Relaxed surfaces of CaCu3MnRu3O12 (R-3)

Miller indices refer to the conventional cell with roughly a = 10.6 Å, c = 6.5 Å. A slab's termination, or an adsorbate's site, needn't be the most stable one. Unless it was free, the lattice is the bulk crystal's, which may come from another functional.

A (02-21) slab (3 Ca, 9 Cu, 3 Mn, 36 O and 9 Ru atoms, net moment 19.8 μB), relaxed in r2SCAN with the first 32 atoms held:
60
Lattice="7.3545 0 0 -0.0176 7.3544 0 0 0 24.8211" pbc="T T F"
O 3.696 1.538 6.216
O 3.682 5.725 6.191
O 5.927 7.297 6.422
O 1.402 7.296 6.459
Mn 1.904 5.464 6.801
Ru 1.952 1.72 6.855
Ru 5.438 1.736 6.865
Ru 5.406 5.517 6.852
O 0.017 2.182 7.225
O 2.308 3.639 7.289
O 5.049 3.63 7.267
O 0.015 5.097 7.252
Ca 0.034 7.281 8.544
Cu 0.02 3.631 8.557
Cu 3.696 3.644 8.62
O 5.087 6.036 8.65
O 2.301 1.227 8.661
O 5.121 1.226 8.709
O 2.298 6.028 8.699
Cu 3.682 7.312 8.72
O 7.329 2.214 9.937
O 0.016 5.059 9.938
O 2.416 3.649 10.068
O 4.983 3.593 10.085
Ru 1.865 1.808 10.493
Mn 5.542 1.808 10.493
Ru 1.856 5.485 10.493
Ru 5.533 5.485 10.493
O 6.101 0.023 10.901
O 1.296 7.321 10.918
O 3.756 1.401 11.048
O 3.697 5.911 11.047
Cu 0.022 0.006 12.307
O 5.95 2.342 12.309
Cu 0.008 3.622 12.33
Ca 3.714 3.617 12.316
O 5.965 4.938 12.347
Cu 3.689 7.325 12.319
O 1.434 2.346 12.371
O 1.401 4.926 12.404
O 3.688 1.43 13.579
O 3.614 5.849 13.559
O 1.332 7.287 13.702
O 6.023 7.332 13.677
Mn 1.827 5.567 14.13
Ru 1.903 1.747 14.25
Ru 5.522 5.526 14.169
Ru 5.481 1.747 14.26
O 4.906 3.626 14.613
O 2.177 3.697 14.744
O 0.032 5.423 14.871
O 0.001 1.934 15
Cu 0.128 3.698 15.337
Cu 3.602 4.482 15.741
O 2.312 5.95 15.945
O 5.12 1.121 15.983
O 2.294 1.165 15.983
O 4.967 5.88 16.035
Ca 0.077 7.328 16.039
Cu 3.672 7.278 16.026

A (02-21) slab with H2O added as an adsorbate (3 Ca, 9 Cu, 2 H, 3 Mn, 37 O and 9 Ru atoms, net moment 19.8 μB), relaxed in r2SCAN with the first 32 atoms held:
63
Lattice="7.3545 0 0 -0.0176 7.3544 0 0 0 24.8211" pbc="T T F"
O 3.696 1.538 6.216
O 3.682 5.725 6.191
O 5.927 7.297 6.422
O 1.402 7.296 6.459
Mn 1.904 5.464 6.801
Ru 1.952 1.72 6.855
Ru 5.438 1.736 6.865
Ru 5.406 5.517 6.852
O 0.017 2.182 7.225
O 2.308 3.639 7.289
O 5.049 3.63 7.267
O 0.015 5.097 7.252
Ca 0.034 7.281 8.544
Cu 0.02 3.631 8.557
Cu 3.696 3.644 8.62
O 5.087 6.036 8.65
O 2.301 1.227 8.661
O 5.121 1.226 8.709
O 2.298 6.028 8.699
Cu 3.682 7.312 8.72
O 7.329 2.214 9.937
O 0.016 5.059 9.938
O 2.416 3.649 10.068
O 4.983 3.593 10.085
Ru 1.865 1.808 10.493
Mn 5.542 1.808 10.493
Ru 1.856 5.485 10.493
Ru 5.533 5.485 10.493
O 6.101 0.023 10.901
O 1.296 7.321 10.918
O 3.756 1.401 11.048
O 3.697 5.911 11.047
O 5.935 2.358 12.312
Cu 0.005 3.624 12.328
Ca 3.702 3.615 12.314
O 5.975 4.947 12.341
Cu 0.006 7.347 12.322
Cu 3.697 7.325 12.329
O 1.425 2.333 12.365
O 1.407 4.918 12.39
O 3.693 1.397 13.609
O 3.633 5.855 13.566
O 6.073 7.33 13.74
O 1.294 7.264 13.767
Mn 1.83 5.515 14.132
Ru 1.865 1.794 14.21
Ru 5.54 5.489 14.169
Ru 5.505 1.797 14.263
O 2.328 3.689 14.608
O 5.026 3.641 14.683
O 0.04 5.194 14.849
O 0.024 2.144 14.874
Cu 3.654 4.492 15.736
Ca 0 7.324 15.865
O 2.245 1.179 16.022
O 5.152 1.159 15.982
Cu 0.369 3.779 16.009
O 2.32 5.894 15.95
O 5.002 5.903 16.036
Cu 3.678 7.29 16.031
H 1.73 2.028 16.899
O 1.046 2.694 17.466
H 1.555 3.168 18.129

A (02-21) slab with H2O added as an adsorbate (3 Ca, 9 Cu, 2 H, 3 Mn, 37 O and 9 Ru atoms, net moment 17.9 μB), relaxed in r2SCAN with the first 28 atoms held:
63
Lattice="7.3545 0 0 -0.0176 7.3544 0 0 0 24.8211" pbc="T T F"
O 4.975 5.89 6.284
Ca 0.064 7.337 6.296
Cu 3.675 7.287 6.305
O 5.122 1.133 6.355
O 2.293 1.175 6.356
O 2.318 5.952 6.375
Cu 3.612 4.487 6.579
Cu 0.125 3.703 6.976
O 0.002 1.946 7.339
O 0.04 5.426 7.458
O 2.201 3.709 7.609
O 4.913 3.634 7.715
Ru 1.901 1.756 8.089
Ru 5.483 1.76 8.079
Ru 5.526 5.528 8.152
Mn 1.838 5.568 8.186
O 1.34 7.291 8.615
O 6.027 7.335 8.638
O 3.689 1.444 8.751
O 3.623 5.86 8.754
O 1.445 4.934 9.937
O 1.435 2.367 9.994
O 5.945 2.368 10.042
Cu 0.018 3.651 9.99
Ca 3.695 3.651 9.99
O 5.955 4.935 9.986
Cu 0.009 7.328 9.99
Cu 3.686 7.328 9.99
O 3.76 1.387 11.299
O 3.695 5.911 11.29
O 6.11 0.015 11.439
O 1.287 7.333 11.422
Ru 1.837 1.828 11.837
Mn 5.555 1.822 11.814
Ru 1.841 5.483 11.825
Ru 5.55 5.459 11.827
O 4.987 3.594 12.243
O 2.426 3.654 12.225
O 7.324 2.2 12.482
O 0.017 5.056 12.451
O 5.136 1.232 13.63
Cu 3.689 7.336 13.602
O 2.335 1.281 13.664
Cu 3.704 3.652 13.68
O 2.268 6.054 13.685
O 5.088 6.057 13.656
Ca -0.01 7.333 13.747
Cu 0.012 3.644 13.803
O 2.306 3.704 14.983
O 5.042 3.661 15.052
O 0.033 5.134 15.061
O 0.009 2.219 15.151
Mn 1.912 5.527 15.412
Ru 5.425 5.545 15.443
Ru 1.933 1.779 15.453
Ru 5.416 1.766 15.48
O 1.388 7.313 15.826
O 5.912 7.312 15.935
O 3.641 5.79 16.043
O 3.668 1.596 16.143
O 1.545 5.207 17.445
H 1.106 6.066 17.571
H 2.47 5.371 17.697

A (02-21) slab (3 Ca, 9 Cu, 3 Mn, 36 O and 9 Ru atoms, net moment 19.8 μB), relaxed in r2SCAN with the first 32 atoms held:
60
Lattice="7.3545 0 0 -0.0176 7.3544 0 0 0 24.8211" pbc="T T F"
O 3.696 1.538 6.216
O 3.682 5.725 6.191
O 5.927 7.297 6.422
O 1.402 7.296 6.459
Mn 1.904 5.464 6.801
Ru 1.952 1.72 6.855
Ru 5.438 1.736 6.865
Ru 5.406 5.517 6.852
O 0.017 2.182 7.225
O 2.308 3.639 7.289
O 5.049 3.63 7.267
O 0.015 5.097 7.252
Ca 0.034 7.281 8.544
Cu 0.02 3.631 8.557
Cu 3.696 3.644 8.62
O 5.087 6.036 8.65
O 2.301 1.227 8.661
O 5.121 1.226 8.709
O 2.298 6.028 8.699
Cu 3.682 7.312 8.72
O 7.329 2.214 9.937
O 0.016 5.059 9.938
O 2.416 3.649 10.068
O 4.983 3.593 10.085
Ru 1.865 1.808 10.493
Mn 5.542 1.808 10.493
Ru 1.856 5.485 10.493
Ru 5.533 5.485 10.493
O 6.101 0.023 10.901
O 1.296 7.321 10.918
O 3.756 1.401 11.048
O 3.697 5.911 11.047
Cu 0.026 0.003 12.316
O 5.947 2.349 12.312
Cu 0.011 3.619 12.323
Ca 3.688 3.615 12.331
O 5.979 4.943 12.341
Cu 3.694 7.328 12.322
O 1.421 2.331 12.368
O 1.404 4.92 12.393
O 3.693 1.424 13.589
O 3.633 5.857 13.558
O 1.32 7.271 13.735
O 6.055 7.33 13.718
Mn 1.835 5.527 14.131
Ru 5.536 5.508 14.162
Ru 1.894 1.752 14.254
Ru 5.494 1.767 14.257
O 2.319 3.691 14.615
O 5.019 3.636 14.663
O 0.047 5.311 14.861
O 0.016 2.003 14.979
Cu 0.199 3.683 15.676
Cu 3.652 4.479 15.737
O 2.329 5.91 15.942
Ca 0.037 7.304 15.95
O 5.122 1.136 15.977
O 2.28 1.157 15.985
O 4.998 5.898 16.034
Cu 3.675 7.276 16.018

A (02-21) slab with NH3 added as an adsorbate (3 Ca, 9 Cu, 3 H, 3 Mn, 1 N, 36 O and 9 Ru atoms, net moment 19.9 μB), relaxed in r2SCAN with the first 28 atoms held:
64
Lattice="7.3545 0 0 -0.0176 7.3544 0 0 0 24.8211" pbc="T T F"
O 4.975 5.89 6.284
Ca 0.064 7.337 6.296
Cu 3.675 7.287 6.305
O 5.122 1.133 6.355
O 2.293 1.175 6.356
O 2.318 5.952 6.375
Cu 3.612 4.487 6.579
Cu 0.125 3.703 6.976
O 0.002 1.946 7.339
O 0.04 5.426 7.458
O 2.201 3.709 7.609
O 4.913 3.634 7.715
Ru 1.901 1.756 8.089
Ru 5.483 1.76 8.079
Ru 5.526 5.528 8.152
Mn 1.838 5.568 8.186
O 1.34 7.291 8.615
O 6.027 7.335 8.638
O 3.689 1.444 8.751
O 3.623 5.86 8.754
O 1.445 4.934 9.937
O 1.435 2.367 9.994
O 5.945 2.368 10.042
Cu 0.018 3.651 9.99
Ca 3.695 3.651 9.99
O 5.955 4.935 9.986
Cu 0.009 7.328 9.99
Cu 3.686 7.328 9.99
O 3.751 1.398 11.294
O 3.702 5.908 11.275
O 6.114 0.014 11.44
O 1.302 7.336 11.401
Ru 1.85 1.828 11.841
Mn 5.569 1.829 11.819
Ru 1.857 5.505 11.823
Ru 5.559 5.469 11.835
O 4.982 3.603 12.247
O 2.419 3.669 12.24
O 7.34 2.232 12.449
O 0.025 5.091 12.495
O 5.135 1.235 13.598
O 2.285 6.063 13.626
Cu 3.668 7.346 13.593
O 2.303 1.286 13.674
Cu 3.68 3.65 13.701
O 5.064 6.043 13.671
Cu 0.029 3.646 13.818
Ca 0.058 7.305 13.803
O 5.03 3.637 15.047
O 2.291 3.67 15.04
O 7.345 2.182 15.104
O 0.005 5.078 15.165
Ru 5.413 1.733 15.442
Ru 1.922 1.763 15.544
Mn 1.918 5.493 15.527
Ru 5.398 5.523 15.464
O 1.399 7.299 15.888
O 5.931 7.303 15.916
O 3.716 1.551 16.138
O 3.682 5.728 16.171
N 1.445 2.259 17.546
H 0.778 3.023 17.574
H 1.029 1.426 17.952
H 2.283 2.509 18.06

A (02-21) slab (3 Ca, 9 Cu, 3 Mn, 36 O and 9 Ru atoms, net moment 19.8 μB), relaxed in r2SCAN with the first 28 atoms held:
60
Lattice="7.3545 0 0 -0.0176 7.3544 0 0 0 24.8211" pbc="T T F"
O 4.975 5.89 6.284
Ca 0.064 7.337 6.296
Cu 3.675 7.287 6.305
O 5.122 1.133 6.355
O 2.293 1.175 6.356
O 2.318 5.952 6.375
Cu 3.612 4.487 6.579
Cu 0.125 3.703 6.976
O 0.002 1.946 7.339
O 0.04 5.426 7.458
O 2.201 3.709 7.609
O 4.913 3.634 7.715
Ru 1.901 1.756 8.089
Ru 5.483 1.76 8.079
Ru 5.526 5.528 8.152
Mn 1.838 5.568 8.186
O 1.34 7.291 8.615
O 6.027 7.335 8.638
O 3.689 1.444 8.751
O 3.623 5.86 8.754
O 1.445 4.934 9.937
O 1.435 2.367 9.994
O 5.945 2.368 10.042
Cu 0.018 3.651 9.99
Ca 3.695 3.651 9.99
O 5.955 4.935 9.986
Cu 0.009 7.328 9.99
Cu 3.686 7.328 9.99
O 3.756 1.392 11.303
O 3.705 5.905 11.273
O 6.115 0.01 11.445
O 1.3 7.338 11.405
Ru 1.842 1.839 11.837
Mn 5.565 1.827 11.825
Ru 1.86 5.504 11.824
Ru 5.563 5.461 11.831
O 4.988 3.6 12.249
O 2.425 3.665 12.243
O 7.336 2.214 12.478
O 0.031 5.072 12.474
O 5.134 1.235 13.62
O 2.299 6.048 13.621
Cu 3.689 7.328 13.587
O 2.303 1.252 13.67
Cu 3.694 3.656 13.709
O 5.084 6.031 13.672
Cu 0.032 3.646 13.829
Ca 0.032 7.292 13.783
O 2.305 3.655 15.037
O 5.048 3.642 15.066
O 0.016 5.102 15.133
O 0.017 2.199 15.15
Ru 1.951 1.733 15.478
Ru 5.437 1.745 15.466
Mn 1.912 5.484 15.532
Ru 5.409 5.53 15.475
O 1.405 7.311 15.871
O 5.929 7.307 15.905
O 3.697 1.547 16.11
O 3.685 5.744 16.136
